Relaxed structures from a DFT study of Hf(N(CH3)2)N adsorbed on Hf/N-terminated HfN(100)

They can include metastable forms and reference structures, such as a clean host or a free molecule. Learned potentials proposed many of the starting structures, and made any amorphous part.

A slab (C2H6Hf41N42), relaxed in rev-vdW-DF2 with the first 40 atoms held:
91
Lattice="10.1277 0 0 0 10.1277 0 0 0 25" pbc="T T F"
N 0.01 0 6
Hf 5.074 0 6
N 3.048 1.013 6
Hf 8.112 1.013 6
Hf 1.023 2.026 6
N 6.087 2.026 6
Hf 4.061 3.038 6
N 9.125 3.038 6
N 2.035 4.051 6
Hf 7.099 4.051 6
Hf 0.01 5.064 6
N 5.074 5.064 6
Hf 3.048 6.077 6
N 8.112 6.077 6
N 1.023 7.089 6
Hf 6.087 7.089 6
N 4.061 8.102 6
Hf 9.125 8.102 6
Hf 2.035 9.115 6
N 7.099 9.115 6
Hf 0.01 0 8.265
N 5.074 0 8.265
Hf 3.048 1.013 8.265
N 8.112 1.013 8.265
N 1.023 2.026 8.265
Hf 6.087 2.026 8.265
N 4.061 3.038 8.265
Hf 9.125 3.038 8.265
Hf 2.035 4.051 8.265
N 7.099 4.051 8.265
N 0.01 5.064 8.265
Hf 5.074 5.064 8.265
N 3.048 6.077 8.265
Hf 8.112 6.077 8.265
Hf 1.023 7.089 8.265
N 6.087 7.089 8.265
Hf 4.061 8.102 8.265
N 9.125 8.102 8.265
N 2.035 9.115 8.265
Hf 7.099 9.115 8.265
Hf 8.116 0.992 10.514
Hf 1.013 2.017 10.53
Hf 4.056 3.039 10.511
Hf 7.114 4.078 10.508
Hf 10.12 5.099 10.526
Hf 3.029 6.092 10.528
N 1.024 7.087 10.54
Hf 6.125 7.094 10.521
Hf 2.005 9.101 10.53
Hf 5.088 10.116 10.522
N 3.048 1.006 10.553
N 6.089 2.035 10.557
N 9.122 3.045 10.555
N 2.026 4.054 10.553
N 5.071 5.069 10.557
N 8.11 6.073 10.582
N 4.069 8.102 10.562
Hf 9.125 8.084 10.631
N 7.107 9.11 10.589
N 0.003 10.116 10.582
Hf 3.057 1.016 12.703
Hf 6.077 2.037 12.699
Hf 9.122 3.03 12.696
Hf 2.038 4.029 12.697
Hf 5.045 5.058 12.696
Hf 4.07 8.11 12.703
Hf 0.011 0.086 12.79
N 8.096 1.052 12.786
N 4.06 3.039 12.849
N 7.079 4.032 12.804
N 0.014 5.044 12.774
N 3.072 6.07 12.831
Hf 1.094 7.076 12.815
N 6.055 7.086 12.767
N 2.05 9.13 12.808
Hf 7.067 9.18 12.812
N 5.064 0.008 12.854
N 1.021 2.047 12.864
N 9.152 8.072 12.892
Hf 8.056 6.018 13.033
N 8.168 6.384 15.008
Hf 9.16 7.976 15.022
N 1.061 7.104 15.154
H 0.416 5.101 15.366
H 1.89 9.041 15.44
H 2.207 5.336 15.51
H 3.093 7.713 15.467
C 1.205 5.761 15.744
C 2.055 7.999 15.76
H 1.125 5.796 16.848
H 2.022 7.954 16.866

A slab (C2H6Hf41N42), relaxed in rev-vdW-DF2 with the first 40 atoms held:
91
Lattice="10.1277 0 0 0 10.1277 0 0 0 25" pbc="T T F"
N 0.01 0 6
Hf 5.074 0 6
N 3.048 1.013 6
Hf 8.112 1.013 6
Hf 1.023 2.026 6
N 6.087 2.026 6
Hf 4.061 3.038 6
N 9.125 3.038 6
N 2.035 4.051 6
Hf 7.099 4.051 6
Hf 0.01 5.064 6
N 5.074 5.064 6
Hf 3.048 6.077 6
N 8.112 6.077 6
N 1.023 7.089 6
Hf 6.087 7.089 6
N 4.061 8.102 6
Hf 9.125 8.102 6
Hf 2.035 9.115 6
N 7.099 9.115 6
Hf 0.01 0 8.265
N 5.074 0 8.265
Hf 3.048 1.013 8.265
N 8.112 1.013 8.265
N 1.023 2.026 8.265
Hf 6.087 2.026 8.265
N 4.061 3.038 8.265
Hf 9.125 3.038 8.265
Hf 2.035 4.051 8.265
N 7.099 4.051 8.265
N 0.01 5.064 8.265
Hf 5.074 5.064 8.265
N 3.048 6.077 8.265
Hf 8.112 6.077 8.265
Hf 1.023 7.089 8.265
N 6.087 7.089 8.265
Hf 4.061 8.102 8.265
N 9.125 8.102 8.265
N 2.035 9.115 8.265
Hf 7.099 9.115 8.265
Hf 5.056 0.041 10.54
Hf 8.09 1.019 10.514
Hf 1.063 2.038 10.496
N 6.091 2.033 10.539
N 9.13 3.037 10.549
Hf 7.071 4.05 10.522
Hf 0.037 5.052 10.527
Hf 3.055 6.046 10.529
Hf 6.08 7.087 10.531
Hf 9.126 8.09 10.517
Hf 2.056 9.137 10.522
N 7.095 9.117 10.541
N 0.009 0.002 10.551
N 3.045 1.022 10.622
Hf 4.075 3.046 10.599
N 2.046 4.045 10.628
N 5.076 5.068 10.575
N 8.117 6.064 10.553
N 1.034 7.097 10.569
N 4.064 8.108 10.573
N 0.9 1.984 12.656
Hf 9.134 3.044 12.685
Hf 8.13 6.093 12.7
Hf 1.024 7.081 12.711
Hf 4.064 8.148 12.717
Hf 7.12 9.091 12.69
Hf 10.117 10.112 12.683
N 8.145 1.002 12.819
Hf 6.165 1.968 12.8
N 4.228 3.075 12.763
N 7.14 4.069 12.779
Hf 5.081 5.174 12.837
N 3.03 6.107 12.791
N 2.039 9.135 12.849
N 5.068 10.121 12.807
N 0.023 5.055 12.854
N 6.09 7.123 12.866
N 9.139 8.098 12.852
Hf 2.965 1.098 12.966
Hf 2.035 3.977 12.96
N 2.511 2.543 14.615
Hf 4.323 3.113 14.93
N 6.202 1.952 15.16
H 5.4 0.009 15.388
H 7.199 0.067 15.384
H 8.283 2.439 15.367
H 7.147 3.83 15.455
C 6.27 0.597 15.71
C 7.28 2.769 15.73
H 6.297 0.61 16.816
H 7.312 2.693 16.834
